Relaxed structures: F-43m ZnSe(110) on Fd-3m ZnGa2O4(100)

3 cells of ZnSe(110) on 2 of ZnGa2O4(100), with [001] along [011]; the film is strained by +4.2% and −1.7% in the plane and −1.4% along its normal. The learned potential PET-MAD placed the film on the substrate, for up to three pairs of terminations. DFT then relaxed up to 6 Å on each side of the interface, with the rest of the substrate held and the rest of the film rigid, and the same atoms of each slab alone.

The interface (36 Ga, 72 O, 30 Se and 48 Zn atoms), relaxed in r2SCAN+rVV10:
186
Lattice="5.8848 0 0 0 11.7696 0 0 0 51.2" pbc="T T F"
O 1.332 3.342 6.588
O 1.332 9.227 6.588
O 4.409 5.254 6.977
O 4.409 11.139 6.977
Ga 5.814 4.226 7.06
Ga 5.814 10.111 7.06
Zn 2.412 2.984 8.056
Zn 2.412 8.868 8.056
Ga 4.343 5.882 8.777
Ga 4.343 11.767 8.777
O 5.83 1.241 8.906
O 5.83 7.126 8.906
O 2.846 1.336 8.994
O 0.041 4.487 8.992
O 2.846 7.221 8.994
O 0.041 10.371 8.992
O 2.821 4.586 9.132
O 2.821 10.471 9.132
Ga 1.335 0.024 9.222
Ga 1.335 5.909 9.222
Zn 5.871 2.815 10.059
Zn 5.871 8.7 10.059
O 4.246 0.009 10.938
O 4.246 5.894 10.938
O 1.597 0.03 11.1
Ga 2.969 1.47 11.089
Ga 2.954 4.426 11.09
O 1.597 5.915 11.1
Ga 2.969 7.355 11.089
Ga 2.954 10.311 11.09
O 1.618 2.926 11.174
O 4.271 2.94 11.174
O 1.618 8.811 11.174
O 4.271 8.825 11.174
Zn 5.804 0 12.134
Zn 5.804 5.884 12.134
O 2.942 1.605 13.069
O 2.942 4.279 13.069
O 2.942 7.49 13.069
O 2.942 10.164 13.069
Ga 1.471 2.942 13.164
Ga 4.414 2.942 13.164
Ga 1.471 8.827 13.164
Ga 4.414 8.827 13.164
O 0 1.605 13.259
O 0 4.279 13.259
O 0 7.49 13.259
O 0 10.164 13.259
Zn 2.942 0 14.204
Zn 2.942 5.885 14.204
O 1.337 2.942 15.15
O 4.548 2.942 15.15
O 1.337 8.827 15.15
O 4.548 8.827 15.15
Ga 0 1.471 15.245
Ga 0 4.414 15.245
Ga 0 7.356 15.245
Ga 0 10.298 15.245
O 1.337 0 15.339
O 4.548 0 15.339
O 1.337 5.885 15.339
O 4.548 5.885 15.339
Zn 2.942 2.942 16.285
Zn 2.942 8.827 16.285
O 0 1.337 17.23
O 0 4.548 17.23
O 0 7.222 17.23
O 0 10.433 17.23
Ga 1.471 0 17.325
Ga 4.414 0 17.325
Ga 1.471 5.885 17.325
Ga 4.414 5.885 17.325
O 2.942 1.337 17.42
O 2.942 4.548 17.42
O 2.942 7.222 17.42
O 2.942 10.433 17.42
Zn 0 2.942 18.366
Zn 0 8.827 18.366
O 1.605 0 19.311
O 4.279 0 19.311
O 1.605 5.885 19.311
O 4.279 5.885 19.311
Ga 2.942 1.471 19.406
Ga 2.942 4.414 19.406
Ga 2.942 7.356 19.406
Ga 2.942 10.298 19.406
O 1.605 2.942 19.501
O 4.279 2.942 19.501
O 1.605 8.827 19.501
O 4.279 8.827 19.501
Zn 5.884 5.887 20.463
Zn 0 11.766 20.471
O 2.95 1.617 21.38
O 2.952 4.268 21.381
O 2.945 7.503 21.378
O 2.945 10.149 21.379
Ga 1.473 2.943 21.492
Ga 4.421 2.936 21.463
Ga 1.456 8.826 21.467
Ga 4.423 8.829 21.473
O 0.004 1.622 21.601
O 5.879 4.264 21.588
O 5.879 7.494 21.589
O 5.884 10.149 21.586
Zn 3.03 5.892 22.477
Zn 3.032 11.768 22.493
O 1.318 8.81 23.424
O 4.519 2.944 23.511
O 1.346 2.964 23.467
O 4.528 8.821 23.503
Ga 5.825 1.428 23.59
Ga 5.816 4.441 23.574
O 1.428 5.859 23.633
O 4.594 5.899 23.594
Ga 5.846 7.331 23.609
Ga 5.849 10.319 23.61
O 4.608 11.747 23.579
O 1.426 11.763 23.622
Zn 2.917 3.159 24.515
Zn 2.867 8.777 24.46
Ga 1.419 0.035 25.517
O 0.227 1.436 25.495
O 0.133 4.442 25.522
Ga 1.383 5.803 25.52
O 0.325 10.329 25.535
O 0.306 7.276 25.552
Zn 5.878 2.916 26.57
Se 3.181 4.757 26.619
Se 3.281 0.752 26.741
Zn 4.775 6.744 26.72
Se 3.256 8.637 26.798
Zn 4.801 10.536 26.794
Zn 1.694 8.595 28.715
Zn 1.9 0.705 28.767
Zn 1.845 4.674 28.781
Se 0.31 6.586 28.769
Se 0.326 10.591 28.824
Se 0.434 2.693 28.862
Se 3.31 4.684 30.723
Zn 4.759 6.658 30.742
Se 3.248 8.582 30.679
Se 3.312 0.732 30.752
Zn 4.73 2.708 30.756
Zn 4.745 10.519 30.756
Zn 1.822 0.74 32.692
Se 0.351 2.701 32.692
Zn 1.822 4.663 32.692
Se 0.351 6.625 32.692
Zn 1.822 8.586 32.692
Se 0.351 10.548 32.692
Se 3.293 0.74 34.66
Zn 4.765 2.701 34.66
Se 3.293 4.663 34.66
Zn 4.765 6.625 34.66
Se 3.293 8.586 34.66
Zn 4.765 10.548 34.66
Zn 1.822 0.74 36.628
Se 0.351 2.701 36.628
Zn 1.822 4.663 36.628
Se 0.351 6.625 36.628
Zn 1.822 8.586 36.628
Se 0.351 10.548 36.628
Se 3.293 0.74 38.596
Zn 4.765 2.701 38.596
Se 3.293 4.663 38.596
Zn 4.765 6.625 38.596
Se 3.293 8.586 38.596
Zn 4.765 10.548 38.596
Zn 1.815 0.745 40.537
Zn 1.815 4.668 40.537
Zn 1.815 8.591 40.537
Se 0.335 2.706 40.575
Se 0.335 6.629 40.575
Se 0.335 10.553 40.575
Se 3.3 0.748 42.511
Se 3.3 4.671 42.511
Se 3.3 8.594 42.511
Zn 4.779 2.71 42.606
Zn 4.779 6.633 42.606
Zn 4.779 10.556 42.606
Zn 1.414 0.748 43.984
Zn 1.414 4.671 43.984
Zn 1.414 8.594 43.984
Se 0.249 2.709 44.625
Se 0.249 6.632 44.625
Se 0.249 10.556 44.625

The strained slab of F-43m ZnSe(110) alone (30 Se and 30 Zn atoms), relaxed in r2SCAN+rVV10:
60
Lattice="5.8848 0 0 0 11.7696 0 0 0 32" pbc="T T F"
Se 3.188 0.731 7.017
Se 3.188 4.654 7.017
Se 3.188 8.578 7.017
Zn 4.356 2.693 7.656
Zn 4.356 6.616 7.655
Zn 4.356 10.539 7.655
Zn 1.838 0.732 9.038
Zn 1.838 4.655 9.038
Zn 1.838 8.578 9.038
Se 0.357 2.693 9.132
Se 0.357 6.616 9.132
Se 0.357 10.539 9.132
Se 3.28 0.73 11.069
Zn 4.761 2.691 11.108
Se 3.28 4.653 11.069
Zn 4.761 6.614 11.108
Se 3.28 8.576 11.069
Zn 4.761 10.537 11.108
Zn 1.828 0.726 13.05
Se 0.356 2.688 13.05
Zn 1.828 4.649 13.05
Se 0.356 6.611 13.05
Zn 1.828 8.572 13.05
Se 0.356 10.534 13.05
Se 3.299 0.726 15.018
Zn 4.77 2.688 15.018
Se 3.299 4.649 15.018
Zn 4.77 6.611 15.018
Se 3.299 8.572 15.018
Zn 4.77 10.534 15.018
Zn 1.828 0.726 16.986
Se 0.356 2.688 16.986
Zn 1.828 4.649 16.986
Se 0.356 6.611 16.986
Zn 1.828 8.572 16.986
Se 0.356 10.534 16.986
Se 3.299 0.726 18.954
Zn 4.77 2.688 18.954
Se 3.299 4.649 18.954
Zn 4.77 6.611 18.954
Se 3.299 8.572 18.954
Zn 4.77 10.534 18.954
Zn 1.82 0.731 20.895
Se 0.34 2.692 20.933
Zn 1.82 4.655 20.895
Se 0.34 6.616 20.933
Zn 1.82 8.578 20.895
Se 0.34 10.539 20.933
Se 3.305 0.734 22.869
Se 3.305 4.657 22.869
Se 3.305 8.58 22.869
Zn 4.784 2.696 22.965
Zn 4.784 6.619 22.965
Zn 4.784 10.543 22.965
Zn 1.419 0.734 24.342
Zn 1.419 4.658 24.342
Zn 1.419 8.581 24.342
Se 0.254 2.696 24.983
Se 0.254 6.619 24.983
Se 0.254 10.542 24.983

The interface (36 Ga, 72 O, 30 Se and 48 Zn atoms), relaxed in r2SCAN+rVV10:
186
Lattice="5.8848 0 0 0 11.7696 0 0 0 51.2" pbc="T T F"
O 1.43 2.676 6.564
O 4.224 3.878 6.583
O 1.43 8.561 6.564
O 4.224 9.763 6.583
Ga 5.842 3.439 6.927
Ga 5.842 9.323 6.927
Zn 2.922 2.997 7.62
Zn 2.922 8.882 7.62
O 5.827 1.24 8.722
O 0.058 4.543 8.673
O 5.827 7.125 8.722
O 0.058 10.428 8.673
O 2.95 1.308 8.846
O 2.95 7.192 8.846
Ga 1.42 0.058 8.924
O 2.896 4.616 8.928
Ga 4.431 5.833 8.87
Ga 1.42 5.943 8.924
O 2.896 10.501 8.928
Ga 4.431 11.718 8.87
Zn 0.006 2.873 9.851
Zn 0.006 8.758 9.851
O 4.273 5.873 10.829
O 4.273 11.758 10.829
O 1.605 0.027 10.858
Ga 2.963 1.48 10.883
Ga 2.927 4.418 10.901
O 1.605 5.912 10.858
Ga 2.963 7.365 10.883
Ga 2.927 10.302 10.901
O 1.61 2.937 10.98
O 4.279 2.945 10.977
O 1.61 8.822 10.98
O 4.279 8.83 10.977
Zn 5.872 0.001 11.966
Zn 5.872 5.886 11.966
O 2.942 1.605 12.877
O 2.942 4.279 12.877
O 2.942 7.49 12.877
O 2.942 10.164 12.877
Ga 1.471 2.942 12.972
Ga 4.414 2.942 12.972
Ga 1.471 8.827 12.972
Ga 4.414 8.827 12.972
O 0 1.605 13.067
O 0 4.279 13.067
O 0 7.49 13.067
O 0 10.164 13.067
Zn 2.942 0 14.013
Zn 2.942 5.885 14.013
O 1.337 2.942 14.958
O 4.548 2.942 14.958
O 1.337 8.827 14.958
O 4.548 8.827 14.958
O 1.337 0 15.148
O 4.548 0 15.148
Ga 0 1.471 15.053
Ga 0 4.414 15.053
O 1.337 5.885 15.148
O 4.548 5.885 15.148
Ga 0 7.356 15.053
Ga 0 10.298 15.053
Zn 2.942 2.942 16.093
Zn 2.942 8.827 16.093
O 0 1.337 17.039
O 0 4.548 17.039
O 0 7.222 17.039
O 0 10.433 17.039
Ga 1.471 0 17.134
Ga 4.414 0 17.134
Ga 1.471 5.885 17.134
Ga 4.414 5.885 17.134
O 2.942 1.337 17.229
O 2.942 4.548 17.229
O 2.942 7.222 17.229
O 2.942 10.433 17.229
Zn 0 2.942 18.174
Zn 0 8.827 18.174
O 1.605 0 19.119
O 4.279 0 19.119
O 1.605 5.885 19.119
O 4.279 5.885 19.119
Ga 2.942 1.471 19.214
Ga 2.942 4.414 19.214
Ga 2.942 7.356 19.214
Ga 2.942 10.298 19.214
O 1.605 2.942 19.309
O 4.279 2.942 19.309
O 1.605 8.827 19.309
O 4.279 8.827 19.309
Zn 0 5.902 20.236
Zn 0 11.753 20.236
O 2.935 1.603 21.216
O 2.936 4.282 21.216
O 2.942 7.487 21.21
O 2.942 10.167 21.21
O 0.014 1.605 21.327
Ga 1.465 2.942 21.272
Ga 4.415 2.942 21.262
O 0.014 4.28 21.327
Ga 1.485 8.827 21.301
Ga 4.408 8.827 21.303
O 0.02 7.503 21.358
O 0.02 10.151 21.358
Zn 2.977 5.901 22.406
Zn 2.977 11.754 22.406
O 4.586 2.942 23.223
Ga 5.829 1.415 23.276
O 1.218 2.942 23.27
Ga 5.829 4.47 23.276
Ga 5.852 7.339 23.311
O 1.288 8.827 23.306
O 4.558 8.827 23.299
Ga 5.852 10.315 23.311
O 4.65 5.904 23.38
O 4.65 11.75 23.38
O 1.332 0.018 23.595
O 1.332 5.867 23.595
Zn 2.889 2.942 24.203
Zn 2.878 8.827 24.571
Ga 2.031 0.162 25.454
O 3.165 1.563 25.489
O 3.165 4.322 25.489
Ga 2.031 5.723 25.454
O 3.034 7.213 25.539
O 3.034 10.441 25.539
Se 0.139 8.827 26.532
Se 0.093 0.892 26.678
Zn 3.735 2.942 26.733
Se 0.093 4.992 26.678
Zn 4.486 6.99 26.821
Zn 4.486 10.664 26.821
Zn 1.491 8.827 28.6
Zn 1.457 0.927 28.751
Zn 1.457 4.957 28.751
Se 2.984 6.872 28.782
Se 2.984 10.782 28.782
Se 2.877 2.942 28.904
Se 0.009 0.957 30.72
Se 0.009 4.926 30.72
Zn 4.436 6.905 30.736
Se 0.063 8.826 30.661
Zn 4.436 10.747 30.736
Zn 4.483 2.942 30.767
Zn 1.489 0.98 32.684
Se 2.96 2.942 32.684
Zn 1.489 4.903 32.684
Se 2.96 6.865 32.684
Zn 1.489 8.826 32.684
Se 2.96 10.788 32.684
Se 0.018 0.98 34.652
Zn 4.431 2.942 34.652
Se 0.018 4.903 34.652
Zn 4.431 6.865 34.652
Se 0.018 8.826 34.652
Zn 4.431 10.788 34.652
Zn 1.489 0.98 36.62
Se 2.96 2.942 36.62
Zn 1.489 4.903 36.62
Se 2.96 6.865 36.62
Zn 1.489 8.826 36.62
Se 2.96 10.788 36.62
Se 0.018 0.98 38.588
Zn 4.431 2.942 38.588
Se 0.018 4.903 38.588
Zn 4.431 6.865 38.588
Se 0.018 8.826 38.588
Zn 4.431 10.788 38.588
Zn 1.496 0.986 40.529
Zn 1.496 4.909 40.529
Zn 1.496 8.832 40.529
Se 2.977 2.946 40.567
Se 2.977 6.87 40.567
Se 2.977 10.793 40.567
Se 0.012 0.988 42.503
Se 0.012 4.911 42.503
Se 0.012 8.834 42.503
Zn 4.417 2.95 42.599
Zn 4.417 6.873 42.599
Zn 4.417 10.797 42.599
Zn 1.897 0.988 43.976
Zn 1.897 4.912 43.976
Zn 1.897 8.835 43.976
Se 3.063 2.95 44.617
Se 3.063 6.873 44.617
Se 3.063 10.796 44.617
